Relaxed point defects in HfScAlFe3 (P63mc)

Each is one defect in a periodic cell, named by the atoms that it adds and removes. Nearby atoms may have rearranged, and its site needn't be the most stable one. Unless it was free, the lattice is the bulk crystal's, which may come from another functional.

One Sc vacancy (Al8Fe24Hf8Sc7), relaxed in r2SCAN:
47
Lattice="-2.5206 4.3659 -8.1786 -2.5206 4.3659 8.1786 10.0825 0 0" pbc="T T T"
Fe 3.834 5.124 -6.159
Fe -1.205 5.067 -6.105
Fe 1.215 5.125 -6.148
Fe 6.253 5.067 -6.116
Sc 0.007 2.914 -4.629
Sc 5.044 2.909 -4.603
Al -2.531 4.388 -4.098
Al 2.541 4.377 -4.116
Hf -0.018 5.825 -3.565
Hf 5.066 5.835 -3.585
Fe 0.009 1.495 -2.12
Fe -1.221 3.625 -2.12
Fe 1.242 3.627 -2.114
Fe -2.516 5.877 -2.071
Fe 5.044 1.515 -2.042
Fe 3.815 3.624 -2.039
Fe 6.269 3.619 -2.047
Fe 2.525 5.858 -2.039
Sc 2.394 1.534 -0.466
Sc 7.703 1.537 -0.463
Sc 0.005 5.672 -0.466
Sc 5.045 5.823 -0.514
Al -2.527 4.385 0.003
Al 2.533 4.373 0.025
Al -5.028 8.717 0.003
Hf 5.044 2.897 0.505
Hf -2.502 7.287 0.494
Hf 2.511 7.286 0.505
Fe 0.005 7.221 2.031
Fe 2.579 2.888 2.09
Fe 7.515 2.882 2.063
Fe 3.828 5.121 2.067
Fe 6.258 5.122 2.052
Fe -1.256 5.154 2.073
Fe 1.27 5.155 2.09
Fe 5.045 7.224 2.052
Hf 0.006 2.914 3.288
Sc 5.042 2.913 3.576
Al -2.506 4.346 4.081
Al 2.514 4.362 4.117
Hf -0.005 5.803 4.614
Hf 5.055 5.829 4.635
Fe -1.209 3.614 6.108
Fe 1.205 3.606 6.113
Fe 3.834 3.61 6.137
Fe 6.269 3.619 6.132
Al 2.516 4.363 8.161

One Hf vacancy (Al8Fe24Hf7Sc8), relaxed in r2SCAN:
47
Lattice="-2.5206 4.3659 -8.1786 -2.5206 4.3659 8.1786 10.0825 0 0" pbc="T T T"
Fe 1.225 5.119 -6.157
Fe 3.822 5.117 -6.166
Fe -1.181 5.042 -6.115
Fe 6.226 5.041 -6.122
Sc 0.008 2.915 -4.632
Sc 5.042 2.91 -4.605
Al -2.531 4.388 -4.106
Al 2.541 4.377 -4.117
Hf -0.029 5.832 -3.578
Hf 5.076 5.841 -3.597
Fe 0.007 1.493 -2.124
Fe -1.224 3.625 -2.124
Fe 1.24 3.627 -2.122
Fe 6.27 3.618 -2.051
Fe -2.516 5.874 -2.063
Fe 5.044 1.514 -2.049
Fe 3.816 3.621 -2.045
Fe 2.524 5.86 -2.045
Sc 2.397 1.532 -0.476
Sc 7.699 1.534 -0.47
Sc 0.004 5.676 -0.476
Sc 5.045 5.823 -0.524
Al -2.523 4.378 0.003
Al 2.529 4.371 0.018
Al -5.032 8.723 0.003
Hf 5.045 2.898 0.494
Hf -2.503 7.287 0.483
Hf 2.512 7.286 0.494
Fe 6.252 5.124 2.044
Fe 0.004 7.234 2.021
Fe 5.043 7.219 2.044
Fe 2.611 2.879 2.078
Fe 7.478 2.871 2.057
Fe 3.831 5.123 2.057
Fe -1.265 5.188 2.064
Fe 1.279 5.188 2.078
Sc 0.005 2.914 3.178
Sc 5.041 2.911 3.574
Al -2.507 4.346 4.072
Al 2.514 4.362 4.104
Hf -0.006 5.79 4.601
Hf 5.053 5.828 4.63
Fe -1.212 3.616 6.115
Fe 1.209 3.608 6.116
Fe 3.833 3.611 6.129
Fe 6.268 3.621 6.128
Al 2.519 4.365 8.151

One Fe vacancy (Al8Fe23Hf8Sc8, net moment 1 μB), relaxed in r2SCAN:
47
Lattice="-2.5206 4.3659 -8.1786 -2.5206 4.3659 8.1786 10.0825 0 0" pbc="T T T"
Al 2.516 4.367 -8.172
Fe -1.227 5.104 -6.134
Fe 3.84 5.125 -6.143
Fe 6.268 5.111 -6.135
Sc -0.013 2.905 -4.596
Sc 5.04 2.913 -4.597
Al -2.518 4.365 -4.073
Al 2.532 4.36 -4.085
Hf 5.033 5.826 -3.574
Hf -0.035 5.842 -3.486
Fe -0.004 1.504 -2.053
Fe 1.216 3.622 -2.065
Fe 2.512 5.871 -2.062
Fe 5.034 1.501 -2.031
Fe -1.217 3.612 -2.034
Fe 3.831 3.613 -2.041
Fe 6.257 3.615 -2.041
Fe -2.523 5.871 -2.039
Sc 2.512 1.461 -0.573
Sc 7.56 1.454 -0.518
Sc -0.001 5.824 -0.486
Sc 5.026 5.827 -0.519
Al -2.515 4.363 -0.001
Al 2.519 4.366 -0.013
Hf 0.022 2.895 0.509
Hf 5.068 2.948 0.477
Hf -2.547 7.237 0.47
Hf 2.516 7.283 0.514
Fe 2.531 2.878 2.046
Fe 7.551 2.863 2.042
Fe -1.229 5.128 2.044
Fe 1.227 5.116 2.044
Fe 3.821 5.105 2.047
Fe 6.254 5.119 2.036
Fe -0.006 7.212 2.039
Fe 5.051 7.236 2.046
Sc 0.012 2.901 3.571
Sc 5.042 2.922 3.578
Al 2.516 4.368 4.106
Al 7.556 4.367 4.086
Hf -0.01 5.825 4.587
Hf 5.037 5.822 4.598
Fe -1.222 3.613 6.117
Fe 1.216 3.623 6.15
Fe 3.828 3.613 6.13
Fe 6.254 3.617 6.129
Al -2.516 4.364 8.167

One Al vacancy (Al7Fe24Hf8Sc8, net moment 0.2 μB), relaxed in r2SCAN:
47
Lattice="-2.5206 4.3659 -8.1786 -2.5206 4.3659 8.1786 10.0825 0 0" pbc="T T T"
Fe -1.237 5.107 -6.175
Fe 6.279 5.108 -6.175
Fe 1.214 5.118 -6.143
Fe 3.826 5.12 -6.142
Sc -0.002 2.91 -4.61
Sc 5.044 2.912 -4.614
Al -2.52 4.366 -4.111
Al 2.52 4.366 -4.09
Hf 0.001 5.821 -3.59
Hf 5.041 5.824 -3.575
Fe -1.218 3.609 -2.054
Fe 6.264 3.617 -2.058
Fe -2.524 5.872 -2.054
Fe -0.001 1.491 -2.024
Fe 5.043 1.5 -2.045
Fe 1.217 3.609 -2.041
Fe 3.821 3.617 -2.045
Fe 2.527 5.874 -2.042
Sc 2.509 1.449 -0.51
Sc 7.573 1.45 -0.515
Sc 0 5.821 -0.516
Sc 5.043 5.834 -0.515
Al 5.042 0.002 -0.001
Al 2.522 4.366 -0.001
Al 7.561 4.365 0.001
Hf 0 2.919 0.516
Hf 5.042 2.911 0.5
Hf -2.513 7.272 0.516
Hf 2.516 7.274 0.513
Fe 2.519 2.858 2.035
Fe 7.563 2.858 2.05
Fe 1.222 5.114 2.038
Fe 3.826 5.12 2.036
Fe 6.256 5.12 2.05
Fe -0.002 7.234 2.038
Fe 5.043 7.249 2.004
Fe -1.222 5.115 2.051
Sc -0.001 2.909 3.568
Sc 5.043 2.911 3.573
Al -2.52 4.366 4.105
Al 2.52 4.365 4.089
Hf -0.002 5.82 4.611
Hf 5.044 5.82 4.603
Fe 1.213 3.616 6.138
Fe 3.829 3.617 6.137
Fe -1.23 3.62 6.155
Fe 6.273 3.622 6.154
